Relaxed structures: R-3m Sb2Te3(0001) on I4/mmm Ca4P2O(001)

6 cells of Sb2Te3(0001) on 5 of Ca4P2O(001), with [1-210] along [010]; the film is strained by +4.7% and +0.7% in the plane and −3.5% along its normal. The learned potential PET-MAD placed the film on the substrate, for up to three pairs of terminations. DFT then relaxed up to 6 Å on each side of the interface, with the rest of the substrate held and the rest of the film rigid, and the same atoms of each slab alone.

The interface (60 Ca, 15 O, 30 P, 36 Sb and 54 Te atoms), relaxed in r2SCAN+rVV10:
195
Lattice="4.4829 0 0 0 22.4147 0 0 0 64" pbc="T T F"
Ca 0.003 0.005 6.928
Ca 0.003 4.488 6.928
Ca 0.003 8.971 6.928
Ca 0.003 13.454 6.928
Ca 0.003 17.937 6.928
P 2.236 2.239 7.377
P 2.236 6.722 7.377
P 2.236 11.205 7.377
P 2.236 15.688 7.377
P 2.236 20.171 7.377
Ca 2.239 -0.001 9.439
O 4.482 -0.001 9.398
Ca 4.48 2.241 9.441
Ca 2.239 4.482 9.439
O 4.482 4.481 9.398
Ca 4.48 6.724 9.441
Ca 2.239 8.965 9.439
O 4.482 8.964 9.398
Ca 4.48 11.207 9.441
Ca 2.239 13.448 9.439
O 4.482 13.447 9.398
Ca 4.48 15.69 9.441
Ca 2.239 17.931 9.439
O 4.482 17.93 9.398
Ca 4.48 20.172 9.441
P 2.241 2.241 11.498
P 2.241 6.724 11.498
P 2.241 11.207 11.498
P 2.241 15.69 11.498
P 2.241 20.173 11.498
Ca 0 0 12.058
Ca 0 4.483 12.058
Ca 0 8.966 12.058
Ca 0 13.449 12.058
Ca 0 17.932 12.058
Ca 2.241 2.241 14.361
Ca 2.241 6.724 14.361
Ca 2.241 11.207 14.361
Ca 2.241 15.69 14.361
Ca 2.241 20.173 14.361
P 0 0 14.92
P 0 4.483 14.92
P 0 8.966 14.92
P 0 13.449 14.92
P 0 17.932 14.92
Ca 2.241 0 16.961
Ca 0 2.241 16.961
O 2.241 2.241 16.961
Ca 2.241 4.483 16.961
Ca 0 6.724 16.961
O 2.241 6.724 16.961
Ca 2.241 8.966 16.961
Ca 0 11.207 16.961
O 2.241 11.207 16.961
Ca 2.241 13.449 16.961
Ca 0 15.69 16.961
O 2.241 15.69 16.961
Ca 2.241 17.932 16.961
Ca 0 20.173 16.961
O 2.241 20.173 16.961
P 0 0 19.002
P 0 4.483 19.002
P 0 8.966 19.002
P 0 13.449 19.002
P 0 17.932 19.002
Ca 2.241 2.241 19.562
Ca 2.241 6.724 19.562
Ca 2.241 11.207 19.562
Ca 2.241 15.69 19.562
Ca 2.241 20.173 19.562
Ca 0 0 21.865
Ca 0 4.483 21.865
Ca 0 8.966 21.865
Ca 0 13.449 21.865
Ca 0 17.932 21.865
P 2.241 2.241 22.424
P 2.241 6.724 22.424
P 2.241 11.207 22.424
P 2.241 15.69 22.424
P 2.241 20.173 22.424
Ca 2.227 0.005 24.465
Ca 0.002 2.242 24.469
O 0.015 4.484 24.466
Ca 2.256 4.486 24.463
Ca 0.001 6.726 24.47
Ca 2.224 8.964 24.46
O 4.465 8.971 24.471
Ca 4.471 11.215 24.469
Ca 2.25 13.444 24.481
O 0.008 13.453 24.468
Ca 0.014 15.688 24.464
O 0.003 17.927 24.497
Ca 2.244 17.928 24.489
Ca 4.47 20.166 24.473
O 4.469 22.41 24.485
P 2.251 2.246 26.468
P 2.25 6.727 26.469
P 2.202 11.203 26.478
P 2.288 15.679 26.487
P 2.203 20.175 26.48
Ca 0.08 4.482 27.002
Ca 4.401 8.983 26.996
Ca 4.424 22.408 27.009
Ca 0.049 13.478 27.075
Ca 0.011 17.912 27.08
Te 3.271 12.12 29.805
Te 0.971 15.877 29.764
Te 3.283 19.564 29.788
Te 1.024 0.846 29.912
Te 3.233 4.572 29.904
Te 1.041 8.339 29.899
Sb 3.399 9.618 31.541
Sb 0.874 13.349 31.54
Sb 3.344 17.059 31.501
Sb 3.371 2.078 31.567
Sb 0.87 5.839 31.566
Sb 0.908 20.733 31.55
Te 1.001 3.308 33.421
Te 3.266 7.074 33.401
Te 1.002 10.824 33.419
Te 3.293 21.961 33.445
Te 3.288 14.527 33.469
Te 0.969 18.233 33.477
Sb 1.016 0.763 35.389
Sb 3.257 4.498 35.389
Sb 1.016 8.234 35.389
Sb 3.257 11.97 35.389
Sb 1.016 15.706 35.389
Sb 3.257 19.441 35.389
Te 3.255 1.991 37.038
Te 1.014 5.727 37.038
Te 3.255 9.463 37.038
Te 1.014 13.199 37.038
Te 3.255 16.934 37.038
Te 1.014 20.67 37.038
Te 1.017 3.309 39.925
Te 3.259 7.045 39.925
Te 1.017 10.78 39.925
Te 3.259 14.516 39.925
Te 1.017 18.252 39.925
Te 3.259 21.988 39.925
Sb 1.017 0.802 41.57
Sb 3.258 4.537 41.57
Sb 1.017 8.273 41.57
Sb 3.258 12.009 41.57
Sb 1.017 15.745 41.57
Sb 3.258 19.481 41.57
Te 3.257 2.027 43.487
Te 1.016 5.763 43.487
Te 3.257 9.499 43.487
Te 1.016 13.234 43.487
Te 3.257 16.97 43.487
Te 1.016 20.706 43.487
Sb 1.016 3.253 45.406
Sb 3.257 6.989 45.406
Sb 1.016 10.725 45.406
Sb 3.257 14.46 45.406
Sb 1.016 18.196 45.406
Sb 3.257 21.932 45.406
Te 1.014 0.746 47.056
Te 3.255 4.482 47.056
Te 1.014 8.218 47.056
Te 3.255 11.953 47.056
Te 1.014 15.689 47.056
Te 3.255 19.425 47.056
Te 3.259 2.063 49.943
Te 1.017 5.799 49.943
Te 3.259 9.535 49.943
Te 1.017 13.271 49.943
Te 3.259 17.007 49.943
Te 1.017 20.742 49.943
Sb 1.017 3.292 51.588
Sb 3.258 7.028 51.588
Sb 1.017 10.764 51.588
Sb 3.258 14.499 51.588
Sb 1.017 18.235 51.588
Sb 3.258 21.971 51.588
Te 1.019 0.748 53.502
Te 3.26 4.484 53.502
Te 1.019 8.22 53.502
Te 3.26 11.955 53.502
Te 1.019 15.691 53.502
Te 3.26 19.427 53.502
Sb 3.262 1.956 55.437
Sb 1.02 5.691 55.437
Sb 3.262 9.427 55.437
Sb 1.02 13.163 55.437
Sb 3.262 16.899 55.437
Sb 1.02 20.634 55.437
Te 1.02 3.166 57.083
Te 3.262 6.902 57.083
Te 1.02 10.638 57.083
Te 3.262 14.374 57.083
Te 1.02 18.11 57.083
Te 3.262 21.845 57.083

The strained slab of R-3m Sb2Te3(0001) alone (36 Sb and 54 Te atoms), relaxed in r2SCAN+rVV10:
90
Lattice="4.4829 0 0 0 22.4147 0 0 0 40.32" pbc="T T F"
Te 1.003 0.889 6.569
Te 3.244 4.621 6.57
Te 1.002 8.357 6.571
Te 3.242 12.092 6.574
Te 1.003 15.828 6.572
Te 3.244 19.568 6.569
Sb 3.243 2.104 8.21
Sb 1.001 5.841 8.21
Sb 3.242 9.576 8.208
Sb 1.001 13.31 8.211
Sb 3.244 17.05 8.209
Sb 1.003 20.788 8.209
Te 1.001 3.309 10.14
Te 3.242 7.046 10.14
Te 1 10.778 10.139
Te 3.242 14.518 10.139
Te 1.003 18.253 10.138
Te 3.244 21.987 10.139
Sb 1.002 0.756 12.057
Sb 3.243 4.492 12.057
Sb 1.002 8.228 12.057
Sb 3.243 11.963 12.057
Sb 1.002 15.699 12.057
Sb 3.243 19.435 12.057
Te 3.241 1.985 13.707
Te 1 5.721 13.707
Te 3.241 9.457 13.707
Te 1 13.192 13.707
Te 3.241 16.928 13.707
Te 1 20.664 13.707
Te 1.003 3.302 16.593
Te 3.245 7.038 16.593
Te 1.003 10.774 16.593
Te 3.245 14.51 16.593
Te 1.003 18.245 16.593
Te 3.245 21.981 16.593
Sb 1.002 0.795 18.238
Sb 3.244 4.531 18.238
Sb 1.002 8.267 18.238
Sb 3.244 12.003 18.238
Sb 1.002 15.738 18.238
Sb 3.244 19.474 18.238
Te 3.243 2.021 20.155
Te 1.002 5.756 20.155
Te 3.243 9.492 20.155
Te 1.002 13.228 20.155
Te 3.243 16.964 20.155
Te 1.002 20.699 20.155
Sb 1.002 3.247 22.075
Sb 3.243 6.982 22.075
Sb 1.002 10.718 22.075
Sb 3.243 14.454 22.075
Sb 1.002 18.19 22.075
Sb 3.243 21.925 22.075
Te 1 0.74 23.724
Te 3.241 4.476 23.724
Te 1 8.211 23.724
Te 3.241 11.947 23.724
Te 1 15.683 23.724
Te 3.241 19.419 23.724
Te 3.245 2.057 26.611
Te 1.003 5.793 26.611
Te 3.245 9.529 26.611
Te 1.003 13.264 26.611
Te 3.245 17 26.611
Te 1.003 20.736 26.611
Sb 1.002 3.286 28.256
Sb 3.244 7.022 28.256
Sb 1.002 10.757 28.256
Sb 3.244 14.493 28.256
Sb 1.002 18.229 28.256
Sb 3.244 21.965 28.256
Te 1.005 0.741 30.17
Te 3.246 4.477 30.17
Te 1.005 8.213 30.17
Te 3.246 11.949 30.17
Te 1.005 15.685 30.17
Te 3.246 19.42 30.17
Sb 3.248 1.949 32.105
Sb 1.006 5.685 32.105
Sb 3.248 9.421 32.105
Sb 1.006 13.156 32.105
Sb 3.248 16.892 32.105
Sb 1.006 20.628 32.105
Te 1.006 3.16 33.751
Te 3.248 6.896 33.751
Te 1.006 10.632 33.751
Te 3.248 14.367 33.751
Te 1.006 18.103 33.751
Te 3.248 21.839 33.751
